Relaxed structures: NiSi2 on Si(110), with segregated Mo

The contact is strained to fit the semiconductor's face, in one or more orientations, and the learned potential PET-MAD chose the terminations. DFT then relaxed each cell, with the semiconductor's middle held.

A periodic cell with two interfaces (Mo2Ni14Si80), relaxed in r2SCAN:
96
Lattice="3.8464 5.4397 0 -3.8464 5.4397 0 -3.8706 -0.0294 38.5668" pbc="T T T"
Si -1.923 2.72 0
Si 1.923 2.72 0
Si 0 4.08 0
Si 0 9.519 0
Si -3.846 5.44 1.923
Si 0 5.44 1.923
Si -1.923 6.8 1.923
Si 1.923 6.8 1.923
Si -1.923 2.72 3.846
Si 0 4.08 3.846
Si -1.923 8.159 3.846
Si 0 9.519 3.846
Si -3.849 5.441 5.767
Si -0.002 5.425 5.791
Si -1.921 6.799 5.772
Si 1.917 6.799 5.772
Si -1.934 2.714 7.697
Si -0.004 4.07 7.734
Si -1.92 8.154 7.696
Si -0.004 9.52 7.686
Si -3.852 5.486 9.563
Si -1.897 6.789 9.609
Si 1.886 6.789 9.61
Si -0.006 5.403 9.684
Si -1.944 2.724 11.524
Si -3.854 4.236 11.509
Si -1.918 8.165 11.522
Si -0.008 4.116 11.685
Si -1.83 1.253 13.463
Si -2.034 6.693 13.461
Mo -0.008 8.152 13.504
Ni -3.855 5.406 13.589
Ni -0.009 5.356 13.649
Si -1.878 4.216 13.804
Si -1.987 9.655 13.801
Ni -1.919 2.645 15.54
Si -0.009 3.994 15.548
Si -3.856 6.748 15.463
Ni -1.947 8.084 15.539
Si -3.856 4.086 15.588
Si -0.01 6.672 15.586
Si -1.951 1.254 17.403
Si -1.945 4.028 17.424
Ni -3.857 5.398 17.447
Si -1.916 6.694 17.402
Si -1.922 9.467 17.423
Ni -0.01 5.323 17.461
Ni -1.959 2.634 19.298
Si -0.011 3.937 19.296
Si -3.857 3.981 19.297
Si -0.011 6.73 19.297
Si -3.858 6.777 19.297
Ni -1.91 8.073 19.297
Ni -0.011 5.319 21.132
Ni -3.858 5.396 21.146
Si -1.952 1.251 21.189
Si -1.947 4.026 21.17
Si -1.917 6.69 21.189
Si -1.923 9.466 21.17
Ni -1.921 2.639 23.048
Si -0.012 3.987 23.039
Si -3.858 4.079 22.999
Si -0.012 6.667 23.001
Ni -1.95 8.078 23.048
Si -3.858 6.744 23.125
Si -1.881 4.209 24.784
Si -1.99 9.648 24.783
Ni -0.013 5.349 24.936
Ni -3.859 5.397 24.996
Si -1.832 1.245 25.119
Mo -3.858 2.703 25.08
Si -2.039 6.684 25.119
Si -0.015 4.103 26.894
Si -1.95 2.713 27.058
Si -3.861 4.222 27.073
Si -1.927 8.153 27.057
Si -0.018 5.385 28.893
Si -1.973 1.33 28.966
Si -3.864 5.469 29.016
Si -1.909 6.77 28.966
Si -3.866 9.486 30.839
Si -1.949 2.692 30.877
Si -3.866 4.056 30.887
Si -1.936 8.132 30.877
Si -3.868 5.416 32.803
Si -0.021 5.4 32.779
Si -5.795 6.773 32.797
Si -1.94 6.773 32.797
Si -1.947 2.69 34.72
Si -3.871 4.05 34.72
Si -1.947 8.13 34.72
Si -3.871 9.49 34.72
Si -3.871 5.41 36.644
Si -0.024 5.41 36.644
Si -5.794 6.77 36.644
Si -1.947 6.77 36.644

A periodic cell with two interfaces (Mo2Ni21Si120), relaxed in r2SCAN:
143
Lattice="3.8464 5.4397 0 -7.6929 5.4397 0 -3.8705 0.0073 38.5879" pbc="T T T"
Si -1.923 2.72 0
Si 1.923 2.72 0
Si -3.846 4.08 0
Si 0 4.08 0
Si -1.923 8.159 0
Si -3.846 9.519 0
Si -1.923 1.36 1.923
Si -7.693 5.44 1.923
Si -3.846 5.44 1.923
Si 0 5.44 1.923
Si -5.77 6.8 1.923
Si -1.923 6.8 1.923
Si -1.923 2.72 3.846
Si -3.846 4.08 3.846
Si 0 4.08 3.846
Si -5.77 8.159 3.846
Si -1.923 8.159 3.846
Si -3.846 9.519 3.846
Si -1.929 1.359 5.769
Si -7.701 5.436 5.774
Si -3.849 5.448 5.769
Si -0.009 5.443 5.763
Si -5.779 6.802 5.77
Si -1.925 6.813 5.787
Si -1.936 2.72 7.69
Si -3.837 4.098 7.693
Si -0.021 4.083 7.681
Si -5.791 8.161 7.694
Si -1.918 8.185 7.719
Si -3.859 9.511 7.694
Si -1.934 1.338 9.591
Si -7.733 5.425 9.607
Si -3.841 5.482 9.589
Si -0.045 5.493 9.561
Si -5.797 6.759 9.584
Si -1.946 6.856 9.667
Si -0.002 4.027 11.358
Si -1.951 2.624 11.543
Si -3.763 4.193 11.539
Si -5.782 8.127 11.467
Si -1.907 8.234 11.614
Si -3.862 9.574 11.589
Mo 0.113 2.558 13.535
Si 0.816 4.941 13.501
Si -8.223 5.585 13.495
Si -5.541 6.546 13.458
Ni -2.472 1.642 13.644
Ni -3.78 5.173 13.634
Si -3.095 7.4 13.656
Ni -4.969 8.835 13.709
Si -4.381 2.897 13.754
Si -2.006 3.891 13.845
Si -5.047 4.755 15.513
Si -2.476 5.693 15.534
Ni -6.929 6.123 15.54
Si 0.118 6.561 15.526
Si -3.703 9.338 15.512
Si -1.223 2.016 15.609
Ni -0.542 4.357 15.571
Ni -1.826 7.919 15.592
Si -6.245 8.416 15.591
Si -4.359 2.959 17.432
Si -1.844 3.842 17.422
Si 0.782 4.77 17.422
Ni -3.749 5.21 17.429
Si -8.234 5.682 17.411
Si -5.623 6.612 17.394
Si -3.128 7.474 17.434
Ni -4.988 8.874 17.441
Ni -2.471 1.584 17.47
Si -1.13 2.054 19.299
Ni -0.535 4.305 19.299
Si -5.049 4.751 19.299
Si -2.434 5.685 19.299
Ni -6.916 6.157 19.299
Si 0.046 6.561 19.299
Ni -1.829 7.942 19.299
Si -6.317 8.407 19.299
Si -3.678 9.338 19.299
Ni -2.473 1.589 21.127
Si -4.361 2.964 21.165
Si -1.846 3.847 21.175
Si 0.779 4.775 21.175
Ni -3.751 5.215 21.168
Si -8.237 5.687 21.186
Si -5.626 6.618 21.203
Si -3.13 7.48 21.163
Ni -4.99 8.88 21.157
Si -1.227 2.026 22.988
Ni -5.678 2.491 23.005
Ni -0.547 4.368 23.026
Si -6.25 8.426 23.006
Si -3.733 1.132 23.07
Si -7.553 3.909 23.084
Si -5.052 4.766 23.083
Si -2.481 5.704 23.062
Ni -6.933 6.134 23.057
Si -4.386 2.91 24.841
Si -2.012 3.904 24.751
Si -3.1 7.413 24.94
Ni -4.975 8.849 24.888
Ni -2.478 1.655 24.951
Ni -3.786 5.186 24.962
Si 0.81 4.954 25.093
Si -8.23 5.598 25.101
Si -5.547 6.559 25.136
Mo -7.586 8.009 25.061
Si -5.762 2.808 26.98
Si -7.717 4.146 27.006
Si -1.959 2.638 27.051
Si -3.771 4.205 27.056
Si -5.791 8.14 27.127
Si -0.011 4.043 27.234
Si -1.96 6.869 28.925
Si -7.746 5.439 28.986
Si -3.854 5.495 29.004
Si -0.059 5.506 29.032
Si -9.641 6.79 29.001
Si -5.81 6.772 29.008
Si -1.952 2.732 30.901
Si -5.781 2.758 30.873
Si -7.722 4.083 30.895
Si -3.853 4.109 30.897
Si -5.808 8.172 30.897
Si -7.731 9.534 30.909
Si -7.721 5.446 32.817
Si -3.868 5.457 32.821
Si -0.029 5.452 32.827
Si -9.642 6.807 32.819
Si -5.799 6.811 32.818
Si -1.945 6.822 32.801
Si -5.794 2.727 34.742
Si -1.947 2.727 34.742
Si -7.717 4.087 34.742
Si -3.87 4.087 34.742
Si -5.794 8.167 34.742
Si -7.717 9.527 34.742
Si -7.717 5.447 36.665
Si -3.87 5.447 36.665
Si -0.024 5.447 36.665
Si -9.64 6.807 36.665
Si -5.794 6.807 36.665
Si -1.947 6.807 36.665

A periodic cell with two interfaces (Mo4Ni32Si164), relaxed in r2SCAN:
200
Lattice="0 5.4397 0 -15.3857 0 0 -6.5997 3.2248 39.586" pbc="T T T"
Si -13.462 2.72 0
Si -9.616 2.72 0
Si -5.77 2.72 0
Si -1.923 2.72 0
Si -11.539 4.08 0
Si -7.693 4.08 0
Si -3.846 4.08 0
Si 0 4.08 0
Si -13.463 1.36 1.923
Si -9.616 1.36 1.923
Si -5.77 1.36 1.923
Si -1.923 1.36 1.923
Si -15.386 5.44 1.923
Si -11.539 5.44 1.923
Si -7.693 5.44 1.923
Si -3.846 5.44 1.923
Si -13.462 2.72 3.846
Si -9.616 2.72 3.846
Si -5.77 2.72 3.846
Si -1.923 2.72 3.846
Si -15.386 4.08 3.846
Si -11.539 4.08 3.846
Si -7.693 4.08 3.846
Si -3.846 4.08 3.846
Si -9.603 1.348 5.748
Si -5.749 1.351 5.742
Si -7.687 5.462 5.732
Si -13.485 1.342 5.783
Si -1.893 1.38 5.806
Si -15.388 5.401 5.83
Si -11.543 5.44 5.758
Si -3.805 5.452 5.783
Si -5.776 2.827 7.554
Si -11.52 3.96 7.583
Si -13.462 2.655 7.744
Si -9.564 2.71 7.655
Si -7.691 4.143 7.653
Si -3.832 4.09 7.714
Si -1.912 2.697 7.787
Si -15.377 4.067 7.827
Si -9.602 1.297 9.524
Si -5.765 1.586 9.472
Si -11.416 5.261 9.462
Si -7.607 5.55 9.541
Si -13.305 1.191 9.604
Si -3.992 5.522 9.579
Si -1.994 1.293 9.72
Si -15.331 5.409 9.835
Si -2.335 2.678 11.538
Si -10.151 2.159 11.63
Si -5.722 2.603 11.615
Si -11.331 4.239 11.585
Si -7.337 4.508 11.617
Si -12.641 2.08 11.661
Si -15.888 4.026 11.709
Si -4.912 4.903 11.675
Mo -16.109 6.42 12.537
Mo -13.659 4.054 12.665
Ni -3.847 3.454 12.942
Ni -9.017 3.641 12.954
Ni -11.419 6.125 13.006
Ni -6.237 6.256 12.964
Si -17.679 5.005 13.941
Si -17.683 2.208 14.105
Si -7.548 2.244 14.189
Si -15.033 2.418 14.227
Si -7.571 4.953 14.24
Si -4.958 2.137 14.318
Si -10.111 2.174 14.299
Si -12.589 2.362 14.286
Si -4.878 4.959 14.279
Si -10.059 4.98 14.437
Si -15.135 5.166 14.396
Si -12.586 5.042 14.587
Ni -6.243 3.606 15.614
Ni -16.447 3.674 15.596
Ni -3.559 6.295 15.623
Ni -8.765 6.378 15.72
Ni -11.281 3.593 15.82
Ni -13.821 6.47 15.828
Si -4.894 2.243 16.948
Si -17.714 2.285 16.932
Si -7.463 2.277 17.039
Si -15.179 2.359 17.027
Si -17.716 4.98 16.999
Si -15.173 5.035 17.02
Si -7.449 4.992 17.02
Si -4.903 4.965 16.968
Si -9.992 2.271 17.143
Si -12.565 5.031 17.132
Si -9.99 4.994 17.102
Si -12.553 2.297 17.177
Ni -3.647 3.602 18.362
Ni -13.883 3.674 18.448
Ni -16.451 6.395 18.394
Ni -6.16 6.353 18.374
Ni -8.697 3.667 18.47
Ni -11.249 6.335 18.517
Si -17.755 5.015 19.712
Si -17.756 2.276 19.754
Si -15.16 2.282 19.781
Si -12.565 2.29 19.821
Si -9.97 2.296 19.849
Si -7.422 2.286 19.811
Si -4.918 2.287 19.792
Si -15.163 5.038 19.764
Si -12.562 4.974 19.839
Si -7.43 5.034 19.837
Si -4.911 4.979 19.766
Si -9.971 4.997 19.892
Ni -16.476 3.677 21.085
Ni -3.643 6.346 21.133
Ni -11.274 3.618 21.209
Ni -6.181 3.66 21.229
Ni -13.842 6.339 21.155
Ni -8.694 6.41 21.242
Si -15.172 2.276 22.426
Si -17.735 2.303 22.458
Si -17.736 5.018 22.499
Si -15.162 4.982 22.47
Si -12.548 2.215 22.576
Si -4.879 2.295 22.563
Si -12.553 4.977 22.583
Si -10.011 5.035 22.604
Si -7.438 5.048 22.634
Si -4.893 5.022 22.582
Si -10.013 2.287 22.671
Si -7.447 2.331 22.654
Ni -13.907 3.544 23.775
Ni -16.447 6.42 23.78
Ni -18.964 3.635 23.88
Ni -8.784 3.719 23.979
Ni -11.282 6.34 24.006
Ni -6.099 6.409 23.988
Si -15.143 4.972 25.014
Si -12.595 4.85 25.207
Si -17.67 5.035 25.161
Si -15.141 2.213 25.314
Si -17.619 2.399 25.299
Si -7.385 2.438 25.283
Si -7.467 5.056 25.32
Si -12.696 2.156 25.376
Si -4.796 2.332 25.413
Si -4.772 5.061 25.359
Si -10.048 2.368 25.495
Si -10.052 5.009 25.66
Ni -6.107 3.761 26.634
Ni -16.314 3.888 26.592
Ni -18.711 6.372 26.645
Ni -8.5 6.561 26.654
Mo -14.072 5.961 26.935
Mo -11.623 3.596 27.066
Si -15.097 2.493 27.939
Si -7.436 5.112 27.92
Si -11.846 5.993 27.886
Si -17.584 2.418 27.966
Si -5.011 5.513 27.979
Si -16.406 5.776 28.009
Si -6.63 7.414 27.98
Si -10.01 7.336 28.061
Si -12.415 4.611 29.755
Si -10.364 3.286 29.871
Si -14.438 3.389 29.992
Si -8.365 4.496 30.012
Si -6.592 2.992 30.122
Si -18.141 3.281 30.07
Si -20.136 4.467 30.053
Si -16.329 4.756 30.132
Si -12.37 5.95 31.763
Si -10.45 7.32 31.801
Si -14.284 7.361 31.847
Si -20.056 5.875 31.938
Si -8.529 5.929 31.875
Si -18.184 7.307 31.937
Si -16.227 6.059 32.009
Si -6.585 7.191 32.038
Si -18.148 3.234 33.839
Si -14.266 3.239 33.804
Si -10.473 3.201 33.78
Si -6.616 3.232 33.845
Si -16.208 4.58 33.832
Si -12.363 4.62 33.76
Si -8.561 4.569 33.806
Si -20.063 4.558 33.859
Si -20.062 5.945 35.74
Si -16.216 5.945 35.74
Si -12.369 5.945 35.74
Si -8.523 5.945 35.74
Si -18.139 7.305 35.74
Si -14.293 7.305 35.74
Si -10.446 7.305 35.74
Si -6.6 7.305 35.74
Si -18.139 3.225 37.663
Si -14.293 3.225 37.663
Si -10.446 3.225 37.663
Si -6.6 3.225 37.663
Si -20.062 4.585 37.663
Si -16.216 4.585 37.663
Si -12.369 4.585 37.663
Si -8.523 4.585 37.663
